Relaxed structures from a DFT study of interstitial H near the interface of monoclinic HfO2(001) on amorphous SiO2

They can include metastable forms and reference structures, such as a clean host or a free molecule. Learned potentials proposed many of the starting structures, and made any amorphous part.

A periodic cell (HHf50O178Si39, net moment 1 μB), relaxed in r2SCAN:
268
Lattice="11.4649 0 0 0.1224 11.5557 0 0 0 26.6217" pbc="T T T"
O 0.526 4.079 0.048
O 10.486 1.835 0.1
O 2.872 8.64 0.09
O 7.929 8.837 0.114
O 3.441 11.316 0.084
O 1.162 6.731 0.195
O 6.14 4.16 0.295
O 2.769 2.291 0.505
O 9.64 5.295 0.531
O 0.58 9.309 0.508
O 7.443 0.248 0.626
Hf 5.668 11.402 0.692
O 5.447 7.006 0.769
Hf 3.534 6.778 0.955
Hf 9.988 9.017 0.975
Hf 0.773 2.231 1.219
Hf 7.748 4.491 1.234
Hf 9.116 0.787 1.401
Hf 4.717 3.19 1.381
Hf 2.402 10.096 1.548
Hf 0.127 5.583 1.579
O 3.597 4.892 1.743
Hf 6.816 7.987 1.682
O 1.183 0.311 1.771
O 8.301 2.688 1.801
O 5.849 9.726 1.891
O 10.625 7.355 1.998
O 5.468 1.445 2.359
O 10.124 10.689 2.397
O 0.906 3.772 2.539
O 7.744 6.163 2.46
O 3.288 8.355 2.568
O 10.808 1.747 2.738
O 8.609 8.671 2.723
O 6.286 4.019 2.816
O 1.676 6.276 2.812
O 3.856 10.968 2.77
O 3.538 2.852 3.228
O 10.327 5.119 3.233
O 8.142 0.563 3.288
O 1.243 9.736 3.271
O 5.895 7.585 3.511
Hf 0.208 0.002 3.652
Hf 7.135 2.294 3.686
Hf 2.612 4.616 3.692
Hf 9.489 6.972 3.708
Hf 4.838 9.355 3.755
Hf 3.97 1.05 4.027
Hf 1.771 7.933 4.128
Hf 8.662 10.303 4.098
Hf 10.852 3.355 4.152
Hf 6.31 5.682 4.169
O 1.929 0.789 4.404
O 8.849 3.041 4.501
O 4.311 5.393 4.465
O 6.653 10.05 4.453
O 11.223 7.559 4.56
O 5.859 1.314 5.03
O 10.549 10.55 5.048
O 1.303 3.636 5.097
O 8.22 5.925 5.114
O 3.647 8.245 5.16
O 11.143 1.47 5.338
O 4.359 10.727 5.347
O 6.596 3.778 5.38
O 2.055 6.078 5.412
O 8.942 8.386 5.372
O 3.584 2.049 5.899
O 1.359 8.97 5.921
O 8.287 11.294 5.939
O 10.493 4.378 5.964
O 5.953 6.542 6.059
Hf 1.586 1.74 6.283
Hf 8.474 4.055 6.346
Hf 10.844 8.62 6.339
Hf 6.285 10.965 6.314
Hf 3.92 6.359 6.375
Hf 9.911 0.42 6.712
Hf 5.299 2.764 6.706
Hf 3.105 9.655 6.74
Hf 0.769 5.064 6.786
Hf 7.694 7.329 6.778
O 6.616 9.039 7.028
O 2.126 11.446 7.036
O 8.959 2.233 7.128
O 4.346 4.537 7.141
O 11.307 6.857 7.233
O 6.186 1.105 7.649
O 1.644 3.354 7.711
O 10.876 10.272 7.652
O 8.581 5.647 7.777
O 3.993 7.951 7.769
O 4.761 10.526 7.934
O 0.095 1.292 7.951
O 7.012 3.643 7.996
O 2.432 5.92 8.043
O 9.337 8.196 8.028
H 7.328 10.777 8.135
O 4.257 2.437 8.543
O 2.004 9.302 8.51
O 8.856 0.098 8.554
O 11.153 4.711 8.63
O 6.663 7.027 8.686
Hf 7.903 1.897 8.906
Hf 5.658 8.798 8.931
Hf 1.089 11.115 8.877
Hf 3.313 4.213 8.98
Hf 10.226 6.513 9.067
Hf 4.7 0.605 9.278
Hf 0.159 2.896 9.374
Hf 7.098 5.21 9.441
Hf 9.405 9.81 9.375
Hf 2.49 7.555 9.452
O 2.704 0.254 9.667
O 7.407 9.486 9.74
O 9.631 2.455 9.864
O 5.09 4.892 9.863
O 0.524 7.105 9.921
O 6.596 0.836 10.243
O 11.274 10.12 10.214
O 2.02 3.173 10.308
O 8.962 5.391 10.419
O 4.43 7.733 10.387
O 0.454 0.99 10.548
O 7.328 3.294 10.538
O 5.147 10.228 10.507
O 2.824 5.602 10.644
O 9.691 7.929 10.725
O 4.318 1.611 11.074
O 2.114 8.836 11.113
O 8.971 10.942 11.143
O 11.252 3.866 11.268
Hf 2.311 1.204 11.53
O 6.71 6.114 11.53
Hf 9.214 3.627 11.598
Hf 4.706 5.915 11.636
Hf 7.061 10.448 11.606
Hf 0.122 8.249 11.715
Hf 6.13 2.186 11.795
Hf 10.753 11.53 11.84
Hf 3.861 9.462 11.895
Hf 1.555 4.586 12.04
Hf 8.415 7.021 12.379
O 7.531 8.753 12.383
O 3.029 11.138 12.351
O 5.006 3.844 12.492
O 1.464 6.877 12.581
O 11.005 9.83 12.718
O 9.64 1.65 12.798
O 2.538 2.882 12.848
O 7.211 0.659 12.878
O 4.011 7.712 13.006
O 0.702 0.659 13.146
O 7.606 3.065 13.051
O 9.355 4.924 13.107
O 5.461 10.495 13.088
O 10.485 7.061 13.167
O 3.29 5.391 13.281
Si 3.996 3.087 13.546
O 4.776 1.581 13.611
Si 8.249 1.698 13.648
Si 2.719 6.885 13.598
O 0.482 4.777 13.669
Si 10.592 5.579 13.947
Si 5.032 0.032 14.245
O 1.602 9.826 14.269
O 8.081 6.923 14.361
Si 0.839 11.295 14.468
O 3.875 3.502 15.059
O 2.299 7.405 15.077
O 3.932 11.008 15.09
O 10.793 11.043 15.054
O 8.204 1.668 15.272
O 6.141 0.235 15.391
O 10.411 5.396 15.549
Si 1.597 8.797 15.538
O 8.943 9.137 15.525
O 1.535 0.421 15.713
Si 8.227 7.679 15.759
O 11.506 8.643 15.93
Si 10.338 9.786 15.988
Si 6.889 1.38 16.234
Si 2.904 11.117 16.315
O 5.997 2.737 16.421
O 6.766 7.855 16.405
Si 4.604 3.582 16.484
O 2.42 9.6 16.698
O 4.779 5.162 16.76
O 9.048 6.938 16.979
Si 10.263 5.88 17.082
O 3.537 2.976 17.524
O 10.22 10.329 17.49
O 3.428 0.322 17.573
O 0.169 6.588 17.573
O 7.204 0.785 17.703
O 4.573 7.713 17.652
Si 6.085 8.319 17.778
Si 4.21 6.149 17.919
O 6.321 9.907 17.86
O 2.632 5.985 18.119
O 10.013 4.719 18.23
Si 3.084 1.694 18.378
O 1.507 1.706 18.693
Si 7.031 11.084 18.715
Si 1.219 6.378 18.776
Si 10.064 10.586 19.063
O 4.993 5.659 19.246
O 6.66 7.701 19.179
O 10.743 0.376 19.442
O 8.468 10.689 19.374
O 1.367 7.73 19.63
O 3.98 1.738 19.704
Si 10.716 4.398 19.691
O 0.663 5.194 19.727
Si 0.385 1.476 19.844
O 10.76 9.38 19.898
O 5.942 11.38 19.87
O 11.018 2.844 19.974
Si 6.151 6.436 20.052
O 7.396 5.463 20.327
Si 0.742 8.929 20.487
O 1.821 10.149 20.452
Si 4.824 0.789 20.693
O 9.807 4.871 20.948
O 1.182 1.022 21.205
O 5.853 1.712 21.516
O 5.468 6.825 21.481
O 3.68 0.003 21.569
Si 8.335 5.021 21.566
Si 2.195 11.257 21.591
O 5.221 4.193 21.974
O 0.556 8.489 22.041
O 7.753 3.601 22.155
Si 6.251 3.005 22.375
Si 5.03 5.697 22.56
O 8.296 6.194 22.709
O 1.706 10.622 23.025
O 3.538 5.827 23.101
Si 0.742 9.337 23.405
O 6.057 2.483 23.906
O 5.994 5.816 23.855
O 10.766 9.805 23.947
Si 7.381 6.597 24.005
O 10.114 0.695 24.326
O 7.095 8.159 24.266
O 11.235 2.977 24.409
O 1.695 4.689 24.355
O 8.267 10.402 24.498
O 3.525 1.426 24.582
Si 3.209 5.177 24.558
O 1.333 8.406 24.588
O 10.69 5.49 24.754
Si 9.796 10.758 24.8
Si 4.8 2.429 24.9
O 4.124 3.886 24.932
Si 0.322 4.354 25.06
Si 11.083 1.603 25.2
O 8.127 6.017 25.329
Si 7.259 9.409 25.302
O 1.117 1.054 25.66
O 3.446 6.225 25.708
O 5.928 10.196 25.722
Si 9.676 6.209 25.781
Si 2.751 1.085 25.97
O 10.128 7.721 26
Si 1.373 8.216 26.188
O 5.209 1.825 26.369
O 9.965 10.762 26.418

A periodic cell (HHf50O178Si39, charge +1), relaxed in r2SCAN:
268
Lattice="11.4649 0 0 0.1224 11.5557 0 0 0 26.6217" pbc="T T T"
O 0.519 4.071 0.039
O 10.463 1.833 0.096
O 2.87 8.634 0.072
O 7.922 8.836 0.103
O 3.418 11.311 0.066
O 1.167 6.721 0.203
O 6.132 4.147 0.308
O 2.761 2.284 0.511
O 9.631 5.282 0.529
O 0.573 9.297 0.492
O 7.425 0.243 0.622
O 5.464 6.996 0.709
Hf 5.65 11.389 0.661
Hf 3.554 6.77 0.906
Hf 9.982 9.002 0.958
Hf 0.757 2.226 1.205
Hf 7.745 4.479 1.237
Hf 9.103 0.771 1.386
Hf 4.702 3.181 1.377
Hf 2.376 10.092 1.519
Hf 0.12 5.572 1.57
O 3.595 4.902 1.747
Hf 6.813 7.972 1.654
O 1.161 0.301 1.761
O 8.291 2.674 1.818
O 5.818 9.698 1.857
O 10.623 7.345 2.003
O 5.456 1.442 2.371
O 10.114 10.678 2.399
O 0.897 3.762 2.536
O 7.735 6.153 2.461
O 3.256 8.336 2.545
O 10.797 1.739 2.738
O 8.6 8.653 2.71
O 3.837 10.963 2.74
O 6.286 4.009 2.832
O 1.638 6.257 2.839
O 3.524 2.848 3.226
O 10.304 5.099 3.227
O 8.117 0.537 3.273
O 1.233 9.729 3.264
O 5.845 7.547 3.462
Hf 0.324 11.551 3.642
Hf 7.136 2.276 3.679
Hf 2.603 4.614 3.689
Hf 9.481 6.955 3.698
Hf 4.782 9.312 3.686
Hf 3.956 1.046 4.003
Hf 10.85 3.345 4.145
Hf 1.74 7.921 4.119
Hf 8.673 10.284 4.07
Hf 6.303 5.679 4.162
O 1.924 0.787 4.397
O 6.634 9.97 4.402
O 8.848 3.007 4.527
O 4.309 5.372 4.48
O 11.204 7.548 4.573
O 10.531 10.545 5.043
O 5.85 1.29 5.052
O 1.299 3.623 5.101
O 8.21 5.916 5.12
O 3.621 8.222 5.15
O 11.135 1.458 5.34
O 4.329 10.687 5.292
O 6.6 3.769 5.401
O 2.05 6.067 5.426
O 8.931 8.379 5.371
O 3.597 2.029 5.907
O 1.335 8.973 5.915
O 8.244 11.293 5.896
O 10.495 4.385 5.959
O 5.947 6.581 6.051
Hf 6.222 10.861 6.17
Hf 1.581 1.728 6.277
Hf 10.83 8.615 6.343
Hf 8.485 4.052 6.35
Hf 3.916 6.353 6.366
Hf 9.874 0.422 6.691
Hf 5.313 2.76 6.695
Hf 3.077 9.637 6.735
Hf 0.773 5.051 6.79
Hf 7.699 7.324 6.782
O 2.122 11.437 7.033
O 4.37 4.498 7.112
O 6.696 9.101 7.075
O 9 2.261 7.188
O 11.324 6.853 7.24
O 6.374 0.88 7.688
O 1.677 3.334 7.716
O 10.823 10.302 7.652
O 8.573 5.641 7.786
O 3.993 7.954 7.762
H 7.229 0.342 7.899
O 4.764 10.527 7.9
O 0.087 1.289 7.958
O 7.021 3.604 8.033
O 9.347 8.187 8.029
O 2.477 5.889 8.051
O 8.678 0.084 8.475
O 4.387 2.382 8.523
O 1.984 9.289 8.5
O 11.165 4.697 8.63
O 6.665 7.04 8.685
Hf 5.661 8.809 8.929
Hf 1.087 11.118 8.877
Hf 8.002 1.998 9.014
Hf 3.359 4.19 8.98
Hf 10.247 6.517 9.076
Hf 4.695 0.558 9.34
Hf 0.213 2.896 9.381
Hf 9.376 9.826 9.355
Hf 7.119 5.236 9.47
Hf 2.503 7.549 9.456
O 2.71 0.248 9.675
O 7.384 9.546 9.714
O 9.697 2.429 9.937
O 5.117 4.877 9.868
O 0.543 7.093 9.929
O 11.258 10.145 10.192
O 6.614 0.896 10.259
O 2.069 3.164 10.298
O 8.997 5.398 10.432
O 4.44 7.741 10.389
O 5.147 10.242 10.508
O 0.478 0.998 10.551
O 7.383 3.337 10.594
O 2.857 5.594 10.639
O 9.702 7.951 10.709
O 4.327 1.608 11.091
O 2.124 8.85 11.101
O 8.974 10.991 11.105
O 11.293 3.877 11.276
O 6.726 6.134 11.519
Hf 2.314 1.208 11.559
Hf 4.717 5.92 11.648
Hf 7.075 10.475 11.604
Hf 9.257 3.648 11.661
Hf 0.132 8.264 11.709
Hf 6.145 2.204 11.828
Hf 10.757 11.551 11.834
Hf 3.868 9.462 11.907
Hf 1.577 4.605 12.055
Hf 8.432 7.047 12.391
O 7.56 8.783 12.366
O 3.041 11.138 12.356
O 5.015 3.857 12.506
O 1.488 6.886 12.566
O 10.997 9.845 12.696
O 9.655 1.67 12.82
O 7.232 0.674 12.887
O 2.55 2.892 12.855
O 4.025 7.715 13.009
O 0.716 0.666 13.138
O 7.622 3.078 13.089
O 9.379 4.95 13.141
O 5.477 10.511 13.078
O 10.506 7.084 13.159
O 3.305 5.402 13.29
O 4.794 1.591 13.616
Si 4.005 3.094 13.565
Si 2.728 6.894 13.606
Si 8.264 1.706 13.68
O 0.504 4.805 13.677
Si 10.621 5.616 13.97
Si 5.046 0.035 14.253
O 1.598 9.829 14.258
O 8.099 6.958 14.358
Si 0.848 11.304 14.466
O 10.796 11.058 15.035
O 3.87 3.498 15.075
O 2.292 7.415 15.075
O 3.938 11.004 15.076
O 8.215 1.663 15.299
O 6.152 0.234 15.397
Si 1.592 8.809 15.538
O 8.94 9.165 15.537
O 10.448 5.446 15.566
O 1.549 0.429 15.703
Si 8.231 7.704 15.77
O 11.5 8.661 15.925
Si 10.34 9.814 15.991
Si 6.892 1.376 16.256
Si 2.916 11.123 16.311
O 5.997 2.732 16.426
O 6.761 7.862 16.396
Si 4.606 3.58 16.502
O 2.422 9.609 16.69
O 4.784 5.161 16.762
O 9.048 6.958 16.985
Si 10.274 5.915 17.105
O 3.541 2.977 17.544
O 10.24 10.379 17.483
O 3.452 0.327 17.559
O 0.168 6.636 17.607
O 7.197 0.78 17.724
O 4.573 7.711 17.651
Si 6.084 8.316 17.778
Si 4.21 6.147 17.922
O 6.322 9.902 17.864
O 2.63 5.982 18.108
O 10.027 4.74 18.235
Si 3.096 1.683 18.388
O 1.519 1.672 18.702
Si 7.035 11.069 18.73
Si 1.234 6.392 18.791
Si 10.076 10.591 19.065
O 4.99 5.653 19.248
O 6.667 7.686 19.171
O 8.477 10.67 19.372
O 10.742 0.376 19.481
O 3.997 1.716 19.71
Si 10.729 4.406 19.695
O 0.672 5.209 19.738
O 1.415 7.737 19.65
Si 0.395 1.474 19.859
O 10.781 9.366 19.865
O 5.95 11.353 19.892
O 11.04 2.852 19.961
Si 6.158 6.425 20.047
O 7.4 5.448 20.323
Si 0.756 8.935 20.483
O 1.825 10.164 20.461
Si 4.834 0.771 20.708
O 9.814 4.864 20.953
O 1.191 1.034 21.226
O 5.867 1.694 21.526
O 5.476 6.814 21.478
O 3.685 0.001 21.591
Si 8.34 5.008 21.563
Si 2.199 11.264 21.607
O 5.231 4.177 21.968
O 0.545 8.499 22.035
O 7.762 3.589 22.16
Si 6.261 2.992 22.375
Si 5.031 5.682 22.546
O 8.292 6.181 22.709
O 1.704 10.622 23.039
O 3.531 5.798 23.075
Si 0.74 9.334 23.403
O 6.056 2.48 23.911
O 5.981 5.808 23.854
Si 7.371 6.583 23.997
O 10.769 9.796 23.967
O 10.101 0.688 24.323
O 1.689 4.662 24.344
O 7.091 8.147 24.257
O 11.205 2.977 24.402
Si 3.201 5.158 24.532
O 8.262 10.397 24.492
O 3.514 1.428 24.576
O 1.326 8.383 24.577
O 10.69 5.491 24.751
Si 9.789 10.752 24.797
Si 4.795 2.424 24.894
O 4.121 3.881 24.945
Si 0.312 4.346 25.048
Si 11.062 1.606 25.193
O 8.115 6.006 25.328
Si 7.253 9.4 25.283
O 1.101 1.074 25.666
O 3.428 6.22 25.674
O 5.92 10.188 25.704
Si 9.663 6.194 25.774
Si 2.737 1.089 25.96
O 10.119 7.704 26.005
Si 1.371 8.199 26.173
O 5.194 1.815 26.369
O 9.95 10.759 26.422

A periodic cell (HHf50O178Si39, charge +1), relaxed in r2SCAN:
268
Lattice="11.4649 0 0 0.1224 11.5557 0 0 0 26.6217" pbc="T T T"
O 0.522 4.076 0.044
O 10.471 1.835 0.098
O 2.872 8.637 0.08
O 7.929 8.84 0.117
O 3.427 11.313 0.078
O 1.167 6.727 0.204
O 6.131 4.155 0.302
O 2.767 2.288 0.512
O 9.638 5.29 0.539
O 0.578 9.303 0.503
O 7.435 0.245 0.637
O 5.462 7.001 0.744
Hf 5.659 11.397 0.674
Hf 3.55 6.777 0.924
Hf 9.985 9.014 0.969
Hf 0.765 2.233 1.207
Hf 7.742 4.492 1.232
Hf 9.111 0.783 1.398
Hf 4.705 3.189 1.375
Hf 2.39 10.093 1.53
Hf 0.123 5.582 1.573
O 3.593 4.903 1.749
Hf 6.817 7.986 1.672
O 1.169 0.305 1.763
O 8.29 2.686 1.812
O 5.832 9.716 1.881
O 10.622 7.355 2.008
O 5.46 1.451 2.365
O 10.118 10.687 2.407
O 0.901 3.772 2.537
O 7.741 6.163 2.465
O 3.273 8.349 2.56
O 10.803 1.748 2.736
O 8.602 8.67 2.732
O 6.285 4.026 2.825
O 1.65 6.271 2.834
O 3.844 10.968 2.757
O 3.53 2.856 3.229
O 10.317 5.116 3.237
O 8.136 0.557 3.3
O 1.237 9.733 3.27
O 5.874 7.575 3.495
Hf 0.327 11.552 3.633
Hf 7.132 2.295 3.677
Hf 2.611 4.623 3.688
Hf 9.484 6.968 3.707
Hf 4.81 9.338 3.724
Hf 3.959 1.052 4.003
Hf 10.851 3.358 4.139
Hf 1.753 7.928 4.124
Hf 8.655 10.297 4.1
Hf 6.309 5.687 4.169
O 1.923 0.795 4.394
O 6.636 10.033 4.441
O 8.849 3.031 4.511
O 4.314 5.389 4.478
O 11.21 7.56 4.576
O 5.85 1.302 5.031
O 1.302 3.627 5.098
O 8.213 5.923 5.124
O 10.541 10.555 5.058
O 3.628 8.238 5.159
O 11.138 1.463 5.333
O 4.334 10.714 5.325
O 6.595 3.768 5.392
O 2.053 6.069 5.421
O 8.938 8.388 5.387
O 3.589 2.026 5.908
O 1.341 8.97 5.929
O 10.493 4.37 5.964
O 8.267 11.284 5.963
O 5.949 6.589 6.063
Hf 6.225 10.964 6.247
Hf 1.591 1.729 6.274
Hf 8.48 4.05 6.341
Hf 3.919 6.35 6.375
Hf 10.839 8.609 6.354
Hf 9.925 0.422 6.665
Hf 5.305 2.742 6.707
Hf 3.088 9.64 6.739
Hf 0.779 5.04 6.778
Hf 7.691 7.344 6.787
O 2.105 11.433 7.032
O 4.35 4.517 7.131
O 6.712 9.141 7.094
O 8.95 2.217 7.157
O 11.318 6.835 7.234
O 6.231 1.031 7.664
O 1.648 3.324 7.715
O 10.816 10.283 7.689
O 8.568 5.643 7.778
O 4 7.953 7.771
O 4.762 10.528 7.915
O 0.054 1.268 7.956
O 6.997 3.649 8.009
O 9.357 8.155 8.043
O 2.442 5.903 8.052
H 7.979 11.181 8.214
O 8.683 0.014 8.531
O 4.297 2.429 8.547
O 1.994 9.287 8.515
O 11.15 4.675 8.619
O 6.674 7.058 8.694
Hf 7.859 1.99 8.934
Hf 5.661 8.819 8.933
Hf 1.088 11.106 8.879
Hf 3.325 4.202 8.983
Hf 10.249 6.463 9.059
Hf 4.7 0.594 9.288
Hf 0.164 2.868 9.38
Hf 7.096 5.245 9.463
Hf 2.5 7.543 9.462
Hf 9.453 9.665 9.471
O 2.701 0.262 9.651
O 7.411 9.568 9.692
O 9.617 2.403 9.87
O 5.092 4.901 9.861
O 0.527 7.084 9.938
O 11.311 10.107 10.239
O 6.605 0.861 10.252
O 2.025 3.166 10.305
O 8.976 5.384 10.421
O 4.44 7.736 10.395
O 5.152 10.233 10.506
O 0.456 0.981 10.554
O 7.323 3.32 10.553
O 2.832 5.596 10.656
O 9.697 7.94 10.718
O 4.32 1.6 11.077
O 2.131 8.804 11.128
O 8.998 10.93 11.139
O 11.25 3.846 11.26
Hf 2.317 1.192 11.538
O 6.715 6.107 11.529
Hf 9.22 3.616 11.613
Hf 7.073 10.464 11.599
Hf 4.703 5.906 11.653
Hf 0.156 8.23 11.742
Hf 6.127 2.183 11.818
Hf 3.885 9.438 11.908
Hf 10.77 11.521 11.867
Hf 1.558 4.572 12.048
O 7.53 8.749 12.341
O 3.03 11.111 12.324
Hf 8.407 7.013 12.412
O 5.007 3.842 12.5
O 1.473 6.861 12.614
O 11.004 9.805 12.726
O 9.65 1.643 12.808
O 2.543 2.871 12.848
O 7.225 0.652 12.879
O 4.026 7.679 13.013
O 7.614 3.053 13.056
O 9.347 4.914 13.116
O 5.47 10.495 13.083
O 0.725 0.644 13.154
O 10.484 7.04 13.156
O 3.289 5.367 13.298
O 4.787 1.579 13.607
Si 3.995 3.085 13.561
Si 2.732 6.865 13.627
Si 8.259 1.688 13.662
O 0.471 4.75 13.662
Si 10.59 5.562 13.955
Si 5.044 0.027 14.251
O 1.615 9.817 14.277
O 8.078 6.934 14.37
Si 0.86 11.29 14.486
O 10.806 11.04 15.048
O 3.867 3.479 15.075
O 2.317 7.401 15.097
O 3.936 11.008 15.082
O 8.211 1.662 15.282
O 6.154 0.229 15.391
O 8.962 9.135 15.524
O 10.414 5.393 15.553
Si 1.615 8.796 15.557
O 1.551 0.417 15.727
Si 8.239 7.686 15.779
O 11.522 8.649 15.946
Si 10.352 9.791 15.998
Si 6.894 1.375 16.247
Si 2.926 11.118 16.327
O 6 2.729 16.42
O 6.777 7.859 16.414
Si 4.607 3.575 16.498
O 2.445 9.601 16.706
O 4.782 5.158 16.752
O 9.064 6.938 16.984
Si 10.277 5.876 17.093
O 3.546 2.978 17.547
O 10.226 10.35 17.49
O 3.462 0.328 17.572
O 0.19 6.577 17.568
O 7.204 0.78 17.713
O 4.583 7.706 17.655
Si 6.091 8.318 17.789
Si 4.223 6.14 17.923
O 6.321 9.905 17.865
O 2.646 5.975 18.128
O 10.023 4.72 18.241
Si 3.099 1.687 18.394
O 1.521 1.676 18.7
Si 7.034 11.076 18.727
Si 1.234 6.375 18.781
Si 10.07 10.588 19.069
O 5.018 5.644 19.239
O 6.671 7.697 19.185
O 8.473 10.68 19.377
O 10.745 0.376 19.462
O 1.381 7.734 19.623
O 3.992 1.729 19.721
Si 10.729 4.396 19.703
O 0.671 5.201 19.738
Si 0.396 1.469 19.856
O 10.769 9.373 19.887
O 5.947 11.367 19.884
O 11.041 2.844 19.974
Si 6.167 6.428 20.053
O 7.414 5.459 20.336
Si 0.748 8.927 20.484
O 1.826 10.149 20.458
Si 4.832 0.776 20.71
O 9.82 4.861 20.962
O 1.191 1.019 21.219
O 5.865 1.694 21.533
O 5.474 6.813 21.479
Si 8.347 5.01 21.576
Si 2.2 11.251 21.602
O 3.808 11.549 21.585
O 5.232 4.18 21.974
O 0.552 8.485 22.037
O 7.763 3.59 22.164
Si 6.262 2.994 22.379
Si 5.034 5.684 22.553
O 8.302 6.179 22.726
O 1.706 10.613 23.035
O 3.537 5.806 23.087
Si 0.741 9.328 23.402
O 6.061 2.483 23.916
O 5.987 5.809 23.858
Si 7.376 6.583 24.01
O 10.769 9.795 23.96
O 10.111 0.688 24.325
O 7.096 8.148 24.272
O 11.216 2.979 24.406
O 1.69 4.679 24.352
Si 3.205 5.165 24.544
O 8.267 10.398 24.5
O 3.521 1.424 24.58
O 1.328 8.387 24.583
O 10.686 5.493 24.758
Si 9.796 10.752 24.8
Si 4.798 2.425 24.898
O 4.118 3.88 24.945
Si 0.314 4.352 25.053
Si 11.07 1.606 25.196
O 8.115 6.008 25.346
Si 7.259 9.402 25.295
O 1.108 1.072 25.669
O 3.44 6.221 25.69
O 5.927 10.191 25.718
Si 9.667 6.202 25.784
Si 2.744 1.088 25.965
O 10.122 7.712 26.011
Si 1.372 8.207 26.18
O 5.201 1.818 26.371
O 9.96 10.762 26.424
